Relaxed structures: amorphous Zr58Al35Te7 oxide

A learned potential made each cell by melting and quenching, and DFT then relaxed it at 0 K.

A cell of the glass, with its volume free (Al12O64Te3Zr20), relaxed in r2SCAN+rVV10:
99
Lattice="10.8117 0 0 0 10.8117 0 0 0 10.8117" pbc="T T T"
Zr 7.976 7.875 0.113
O 8.315 9.909 0.085
O 6.774 6.198 0.207
O 0.682 5.206 0.4
O 10.17 7.445 0.36
Al 5.255 9.687 0.539
Zr 2.171 6.74 0.68
O 6.141 0.493 0.788
Zr 5.289 2.594 0.942
O 7.269 3.655 0.877
O 8.59 1.319 1.097
O 4.059 6.596 1.098
O 10.769 9.782 1.27
Zr 2.162 9.875 1.382
O 1.692 2.699 1.488
O 6.486 8.79 1.532
Al 6.672 5.268 1.704
Al 1.018 4.286 1.878
O 4.083 9.329 1.879
O 5.196 4.3 2.104
Al 10.455 8.198 2.075
Te 8.508 2.881 2.236
O 8.653 8.275 2.201
Zr 7.843 10.405 2.156
O 1.48 7.992 2.26
O 8.284 5.238 2.459
O 2.21 5.459 2.515
O 4.135 1.947 2.668
O 1.925 0.195 2.875
Al 2.381 1.83 2.942
O 6.821 2.254 2.866
O 6.09 6.513 2.881
O 0.045 4.101 3.263
Zr 4.206 5.567 3.317
Zr 5.388 8.429 3.283
O 6.149 10.334 3.548
O 8.998 0.117 3.663
O 10.392 7.274 3.696
O 3.651 7.44 3.847
Zr 8.346 6.666 3.88
Zr 5.441 1.287 4.241
Zr 1.499 6.76 4.345
O 1.741 2.251 4.521
O 9.075 2.794 4.738
O 2.868 4.801 4.834
O 6.927 7.825 4.792
Zr 0.143 3.484 5.145
O 7.78 5.201 5.16
O 5.116 5.706 5.344
O 3.96 0.609 5.393
O 7.037 1.321 5.386
O 5.252 3.154 5.547
Zr 9.023 0.661 5.609
O 0.343 5.528 5.596
Zr 7.507 3.285 6.069
O 1.948 7.531 6.103
Te 2.373 1.07 6.306
O 10.785 1.68 6.428
Te 4.001 4.384 6.351
Zr 6.646 6.529 6.514
O 9.281 9.792 6.5
O 8.846 6.928 6.744
O 2.656 2.892 6.793
O 9.798 4.077 7.113
Al 10.162 5.801 7.061
O 8.293 1.862 7.334
O 6.827 8.484 7.38
Al 8.594 8.548 7.43
O 6.895 4.552 7.573
O 5.264 6.577 8.01
Zr 2.05 7.676 8.074
O 3.269 0.749 8.185
O 3.729 8.891 8.235
Zr 10.159 2.394 8.325
Al 5.527 9.064 8.411
O 1.115 9.478 8.364
O 0.322 6.401 8.451
O 6.05 10.75 8.751
O 9.072 8.435 9.11
O 9.705 0.497 9.189
Al 2.635 10.142 9.2
Al 4.688 1.049 9.334
O 0.915 2.813 9.434
O 2.843 6.341 9.525
Zr 7.265 4.263 9.572
O 6.103 2.215 9.682
O 8.647 2.803 9.679
O 8.793 5.597 9.655
Zr 7.718 0.883 9.852
Zr 4.86 6.365 9.957
Zr 10.524 9.686 10.045
Al 10.393 6.035 10.056
O 5.818 8.402 10.051
O 5.245 4.441 10.185
O 3.981 10.419 10.358
O 1.55 0.303 10.474
O 3.704 2.143 10.534
O 1.901 8.54 10.456
Al 1.932 2.061 10.595

A cell of the glass, with its volume free (Al12O64Te2Zr21), relaxed in r2SCAN+rVV10:
99
Lattice="10.7782 0 0 0 10.7782 0 0 0 10.7782" pbc="T T T"
O 5.248 9.397 0.009
O 7.87 7.782 0.12
Zr 9.879 7.235 0.166
O 8.024 10.539 0.343
O 0.869 3.867 0.44
O 7.611 2.915 0.464
O 2.763 10.389 0.619
Zr 9.508 3.753 0.7
Te 2.965 1.581 0.8
Zr 6.602 6.204 0.752
O 10.392 8.776 1.237
O 8.635 5.639 1.307
Zr 5.657 3.021 1.485
Zr 2.233 5.305 1.517
O 9.727 1.337 1.626
O 0.406 6.351 1.592
O 2.748 7.353 1.634
Zr 4.234 8.8 1.748
O 3.641 3.622 1.768
Al 8.147 0.599 1.888
O 5.59 7.352 1.936
O 4.106 1.283 2.264
O 6.688 1.454 2.258
O 6.425 4.715 2.312
Zr 0.941 8.087 2.616
O 9.608 3.686 2.692
O 1.485 2.013 2.921
Al 10.533 2.19 2.99
O 2.464 9.487 3.067
O 7.923 10.429 3.34
O 5.048 9.63 3.392
O 2.386 4.768 3.521
Zr 7.978 5.066 3.626
Zr 3.129 2.844 3.785
Zr 5.8 0.633 3.939
O 5.218 2.723 3.919
O 7.691 7.098 4.127
O 10.179 8.094 4.109
O 1.637 7.032 4.238
Zr 8.389 8.958 4.531
O 3.758 0.743 4.739
O 10.193 1.995 4.75
O 7.741 3.239 4.696
O 4.142 7.123 4.752
Al 2.908 5.877 4.858
Te 2.985 9.813 4.861
O 9.697 4.977 4.952
O 1.275 10.566 5.131
O 6.511 5.224 5.181
Al 9.264 3.326 5.507
O 3.953 4.456 5.491
Zr 0.073 6.593 5.465
Zr 5.901 7.119 5.502
Al 0.816 1.368 5.638
O 1.872 2.74 5.632
O 6.622 9.084 5.689
O 6.51 1.131 5.792
Zr 5.868 3.369 5.784
O 1.806 5.576 6.34
O 8.974 9.764 6.305
Al 2.809 3.779 6.7
O 0.711 8.342 6.679
O 4.231 2.432 6.827
O 0.202 0.992 7.245
O 9.148 3.283 7.29
O 10.146 6.248 7.308
Zr 7.082 10.486 7.301
O 5.547 6.959 7.446
O 4.805 10.297 7.724
O 6.107 4.15 7.826
Zr 10.39 9.768 7.762
Al 10.315 2.251 8.228
Zr 1.38 7.224 8.228
O 3.331 6.801 8.305
Zr 4.45 1.362 8.445
O 3.073 4.017 8.426
Al 10.106 4.923 8.382
O 0.578 3.614 8.451
O 6.598 1.486 8.552
O 8.76 10.711 8.589
O 6.747 9.048 8.707
Zr 4.656 8.423 8.758
Zr 4.687 5.342 8.886
O 2.428 8.949 8.973
O 2.618 1.017 9.124
Zr 7.355 3.271 9.219
O 10.454 8.222 9.178
O 0.595 5.827 9.527
Al 1.734 4.343 9.648
O 8.847 4.768 9.599
O 9.434 2.174 9.752
Al 1.922 10.359 9.836
O 0.223 10.703 9.761
O 5.33 6.914 10.035
Al 9.398 0.448 10.213
O 5.9 4.429 10.415
Al 6.996 9.247 10.43
O 3.095 5.203 10.511
O 4.637 1.933 10.579

A cell of the glass, with its volume free (Al12O64Te3Zr20), relaxed in r2SCAN+rVV10:
99
Lattice="10.6983 0 0 0 10.6983 0 0 0 10.6983" pbc="T T T"
Zr 0.722 3.575 0.088
O 6.664 5.288 0.094
Te 9.751 8.529 0.137
O 10.319 10.394 0.093
Zr 4.193 1.186 0.218
O 2.015 1.809 0.25
O 2.286 4.721 0.637
O 2.887 7.222 0.88
Al 5.629 4.275 1.092
O 9.067 6.076 1.223
O 8.285 9.01 1.161
O 4.441 9.971 1.384
Zr 0.509 0.665 1.58
O 0.22 8.263 1.563
O 0.195 2.692 1.891
Zr 6.501 9.426 1.909
O 4.632 5.216 2.131
O 6.901 0.542 2.43
O 4.217 1.601 2.381
O 6.631 3.654 2.385
O 1.916 10.279 2.375
Zr 2.633 5.866 2.462
O 0.583 5.5 2.625
Al 9.385 5.919 2.955
Al 3.537 10.64 2.967
O 10.086 10.495 3.168
Al 0.507 3.797 3.324
O 2.33 3.892 3.379
Zr 0.416 8.634 3.535
Zr 6.45 2.148 3.645
O 7.444 6.144 3.557
O 2.143 7.653 3.555
Al 3.401 2.586 3.672
O 7.291 8.932 3.676
O 9.572 4.402 3.921
O 8.401 1.902 4
Zr 5.753 5.109 4.009
O 9.647 7.378 4.021
O 4.387 9.447 3.962
O 4.097 6.332 4.215
O 2.796 1.065 4.358
O 4.826 3.222 4.441
Zr 8.424 10.595 4.369
Al 3.581 7.973 4.499
O 0.43 2.525 4.63
O 6.417 0.517 5.097
Zr 7.687 7.444 5.165
Zr 9.237 3.1 5.427
O 7.17 3.741 5.374
O 0.922 9.515 5.368
Zr 1.163 0.874 5.645
O 6.069 6.103 5.836
O 8.599 9.224 5.901
O 9.617 0.916 6.03
O 5.949 8.502 6.084
O 3.333 8.188 6.21
Te 5.196 10.225 6.204
O 8.604 6.053 6.38
O 0.517 4.725 6.629
Te 2.35 4.314 6.848
O 1.823 2.341 6.957
O 2.571 10.646 7.103
Zr 7.066 4.791 7.294
Zr 4.689 6.935 7.339
Zr 1.672 8.818 7.334
O 8.926 3.584 7.443
O 4.925 4.74 7.623
O 2.526 6.213 7.566
O 10.474 7.982 7.597
O 6.5 10.655 7.637
Zr 9.21 10.097 7.654
Zr 10.062 6.026 7.797
O 0.427 10.488 8.085
O 6.518 6.741 8.242
O 6.425 3.013 8.511
O 4.799 8.83 8.498
Zr 1.995 1.179 8.726
O 8.501 1.157 8.728
Al 6.749 1.331 8.779
O 4.035 1.746 8.816
O 2.729 3.994 8.776
Al 9.327 2.676 8.9
Al 4.631 3.435 8.855
O 8.514 5.631 8.996
O 8.104 9.126 9.021
O 0.342 2.409 9.13
O 2.102 8.106 9.248
Al 6.371 9.441 9.172
O 0.436 5.377 9.523
O 4.358 6.517 9.561
Zr 2.349 6.058 9.776
Al 6.077 6.677 9.924
O 2.993 10.469 9.994
O 6.046 0.334 10.118
Zr 3.745 8.662 10.433
O 9.195 3.506 10.473
O 4.824 3.21 10.678
Al 8.462 5.091 10.664
O 5.976 8.292 10.694

A cell of the glass, with its volume free (Al12O62Te2Zr20), relaxed in r2SCAN+rVV10:
96
Lattice="10.5703 0 0 0 10.5703 0 0 0 10.5703" pbc="T T T"
O 0.701 5.31 0.213
Zr 5.99 9.427 0.23
O 8.121 10.21 0.191
O 8.556 2.322 0.385
Zr 9.58 4.077 0.385
Al 4.695 4.615 0.424
Zr 4.305 1.727 0.451
O 2.078 7.847 0.654
O 7.384 7.862 0.867
O 3.084 4.014 1.033
O 5.594 3.209 1.143
O 8.052 5.27 1.181
O 9.954 7.485 1.197
O 5.917 0.598 1.277
Zr 1.021 1.229 1.34
Al 0.962 6.686 1.346
O 5.459 5.852 1.441
O 4.535 8.336 1.37
Zr 7.92 1.059 1.837
O 0.546 3.182 1.797
O 3.225 1.697 2.108
O 9.861 0.592 2.25
Zr 6.528 4.253 2.662
Zr 8.347 7.181 2.663
O 1.664 10.428 2.721
O 1.537 5.845 2.805
Zr 2.222 3.909 2.937
O 8.041 2.916 2.966
Zr 5.099 7.273 2.996
O 4.309 4.287 3.43
O 6.539 8.551 3.386
O 8.984 8.895 3.445
Al 2.909 0.799 3.586
O 6.768 6.044 3.556
O 7.523 0.603 3.755
O 9.56 6.119 3.834
Zr 0.029 10.063 3.959
O 1.829 2.124 4.087
O 1.108 8.26 4.154
O 3.756 7.271 4.434
O 3.962 10.297 4.374
O 6.397 3.548 4.776
Zr 0.618 6.379 4.819
O 9.934 1.488 4.87
Zr 8.021 2.151 4.971
O 1.29 4.394 4.991
Zr 7.536 9.434 4.952
Zr 2.964 8.874 5.315
Te 4.779 4.401 5.414
O 1.412 10.458 5.64
O 3.689 2.88 5.701
O 9.473 9.483 5.741
Zr 0.853 2.54 5.825
O 7.061 0.604 6.131
O 7.081 7.953 6.178
O 9.295 3.484 6.306
O 1.549 7.842 6.624
O 10.072 6.155 6.677
O 4.3 9.02 6.947
Zr 0.195 9.571 7.205
O 5.347 3.713 7.252
Te 8.685 5.071 7.269
O 4.844 6.242 7.433
Al 3.913 2.573 7.499
Al 6.336 0.671 7.719
O 10.52 1.09 7.674
O 2.096 2.544 7.688
Zr 5.893 7.85 7.718
O 4.581 0.988 7.799
O 1.856 5.322 8.177
Al 1.771 7.045 8.169
Al 3.804 9.986 8.39
O 2.026 10.303 8.428
O 7.427 1.743 8.521
Al 4.919 4.912 8.536
O 9.123 9.724 8.484
O 6.215 9.745 8.69
Al 1.335 1.372 8.834
O 9.259 4.578 8.974
O 0.441 8.047 8.991
O 3.01 8.16 9.019
O 7.889 7.076 9.084
Zr 9.057 1.106 9.276
O 4.065 3.359 9.274
Zr 2.027 4.098 9.718
O 0.189 2.571 9.752
O 6.134 4.924 9.761
O 5.472 7.548 9.814
Al 1.637 9.082 9.935
O 3.662 5.706 9.952
Zr 9.067 8.384 10.052
O 4.142 10.329 10.147
O 2.369 1.76 10.26
O 0.502 10.403 10.433
Al 6.824 6.354 10.525
Al 3.767 7.419 10.509

A cell of the glass, with its volume free (Al12O62Te2Zr20), relaxed in r2SCAN+rVV10:
96
Lattice="10.356 0 0 0 10.356 0 0 0 10.356" pbc="T T T"
Zr 9.952 9.835 0.048
O 6.371 1.465 0.144
O 6.308 4.659 0.086
Al 8.087 5.035 0.123
O 7.899 9.059 0.313
Zr 0.019 2.796 0.383
O 10.063 4.973 0.477
Zr 1.99 5.202 0.554
O 1.682 9.61 0.583
Zr 4.82 2.817 0.722
O 4.261 8.84 0.71
O 9.077 1.194 0.823
O 10.103 7.837 0.822
Zr 5.923 9.889 0.819
O 3.635 4.343 1.197
O 2.353 7.041 1.26
Al 2.67 0.646 1.46
O 6.376 7.669 1.608
O 1.331 1.87 1.736
O 8.198 5.672 1.896
O 4.536 0.895 1.978
Zr 8.47 7.853 2.047
O 8.972 3.252 2.207
O 1.178 4.377 2.307
O 9.742 9.65 2.322
Al 9.873 5.068 2.38
Zr 1.223 8.326 2.449
O 5.861 3.226 2.573
Te 5.047 6.709 2.562
O 6.992 10.123 2.625
Zr 8.949 1.152 2.958
O 2.32 10.008 3.015
O 10.204 6.816 3.1
Al 1.585 2.917 3.269
Zr 7.504 4.116 3.498
O 6.395 5.882 3.628
O 3.159 2.293 3.698
Zr 5.054 1.828 3.828
O 4.964 8.175 3.792
O 2.382 7.143 3.887
O 0.182 2.057 4.095
Al 6.448 9.271 4.086
O 9.599 4.711 4.238
O 7.422 2.181 4.321
O 7.692 8.01 4.365
O 0.58 8.909 4.49
O 8.619 0.107 4.704
O 1.784 4.183 4.859
Zr 0.882 6.166 4.902
O 4.379 5.787 5.049
Te 1.745 10.324 5.033
O 5.786 0.236 5.102
Al 3.605 7.466 5.261
O 4.84 3.206 5.413
Al 3.454 4.324 5.537
O 7.314 4.479 5.545
O 3.199 9.24 5.581
Zr 10.231 3.293 5.84
Zr 6.461 6.438 5.77
Zr 9.15 8.825 5.845
Al 7.548 1.046 5.856
O 10.208 7.168 6.262
O 5.163 7.877 6.345
O 2.409 6.647 6.379
Al 6.113 3.617 6.539
O 0.352 10.038 6.643
O 8.984 1.929 6.758
O 7.502 9.767 6.804
O 1.155 2.223 7.011
O 0 4.848 7.046
O 7.89 7.259 7
O 3.75 1.134 7.217
O 6.564 2.04 7.165
Zr 4.75 9.821 7.162
O 3.049 4.225 7.278
O 5.898 5.118 7.464
Al 10.288 1.029 7.691
Al 2.657 5.825 7.882
Zr 9.849 6.431 8.214
O 3.318 8.951 8.217
Zr 2.769 2.372 8.445
O 9.732 8.493 8.594
Zr 7.664 8.611 8.601
O 8.748 0.327 8.763
Zr 7.54 1.873 8.978
O 1.426 6.468 9.027
O 5.921 9.63 8.969
O 4.641 3.294 9.061
Al 5.221 4.981 9.087
O 3.86 6.135 9.216
O 0.629 1.216 9.334
O 8.155 6.437 9.375
O 8.572 3.452 9.544
O 1.587 3.655 9.637
Zr 2.849 8.177 9.894
O 3.316 1.517 10.312

A cell of the glass, with its volume free (Al12O64Te3Zr20), relaxed in r2SCAN+rVV10:
99
Lattice="10.4623 0 0 0 10.4623 0 0 0 10.4623" pbc="T T T"
O 9.359 4.744 0.084
O 4.462 8.919 0.073
O 1.587 9.653 0.077
O 6.593 0.606 0.307
O 9.411 2.24 0.409
Al 5.778 4.868 0.383
O 4.459 6.06 0.485
Al 4.926 0.056 0.77
O 9.519 7.355 0.827
O 6.934 8.353 0.83
O 1.47 1.839 0.929
O 1.501 5.811 0.874
Zr 0.565 3.818 1.02
O 5.878 3.302 1.179
Zr 1.084 7.913 1.364
O 3.89 1.354 1.519
O 3.143 3.82 1.507
O 6.755 5.864 1.637
Zr 5.15 7.689 1.586
Zr 8.493 9.107 1.676
Zr 7.406 1.97 1.813
O 2.97 7.633 1.817
Al 4.523 2.862 2.506
O 10.399 9.184 2.521
O 5.101 9.638 2.505
Al 2.23 1.347 2.583
Zr 2.824 5.593 2.674
O 7.777 0.188 2.841
O 8.569 3.286 2.807
Te 8.209 5.78 2.84
O 0.771 4.097 2.933
O 2.244 10.069 3.067
O 5.914 1.88 3.169
O 4.625 6.624 3.235
O 0.534 1.418 3.375
O 1.191 6.798 3.401
O 8.159 7.662 3.361
O 4.545 4.269 3.621
O 3.184 2.274 3.725
Al 0.489 10.183 3.891
Zr 5.985 0.074 4.16
Zr 9.991 2.985 4.279
O 7.137 5.334 4.329
Te 2.997 8.849 4.419
Al 5.375 5.615 4.512
O 2.405 5.001 4.905
Al 3.505 3.484 4.989
O 9.532 10.137 4.965
Al 0.914 6.189 5.07
O 9.914 4.913 5.275
O 6.607 8.938 5.294
O 1.446 9.508 5.327
O 4.096 10.12 5.261
O 8.392 2.096 5.47
Zr 8.589 8.386 5.458
O 4.833 6.967 5.635
O 5.736 1.276 5.786
O 10.276 7.383 5.889
O 0.462 2.279 6.013
O 4.693 4.568 6.007
O 2.228 7.18 6.135
O 3.125 2.476 6.442
Al 8.539 5.189 6.437
Al 3.498 5.984 6.484
O 7.646 6.726 6.538
Al 6.949 2.206 6.637
Zr 9.488 0.804 6.721
O 7.287 3.969 6.833
Zr 5.956 7.869 7.093
O 8.467 9.433 7.187
Zr 4.177 0.797 7.276
Zr 1.119 8.401 7.433
Zr 1.507 3.164 7.544
O 2.428 5.022 7.617
O 2.943 9.577 7.754
O 5.677 9.775 7.823
O 7.846 1.254 7.928
O 5.505 2.404 7.901
Zr 5.563 4.41 7.917
O 4.597 6.353 8.015
O 0.337 10.297 8.014
O 9.304 4.953 8.086
O 10.134 2.39 8.469
O 10.185 7.508 8.592
O 2.149 1.652 8.689
O 7.214 7.911 8.828
Zr 7.335 9.963 9.037
O 2.299 7.604 9.184
Te 8.668 3.418 9.271
O 6.85 5.153 9.432
Zr 8.732 6.665 9.5
Al 3.086 9.294 9.511
O 4.108 0.639 9.598
O 4.366 4.065 9.559
Zr 2.864 5.712 9.606
O 1.69 3.898 9.691
Zr 0.322 0.69 9.898
Zr 3.279 2.436 10.259
O 9.107 10.031 10.315
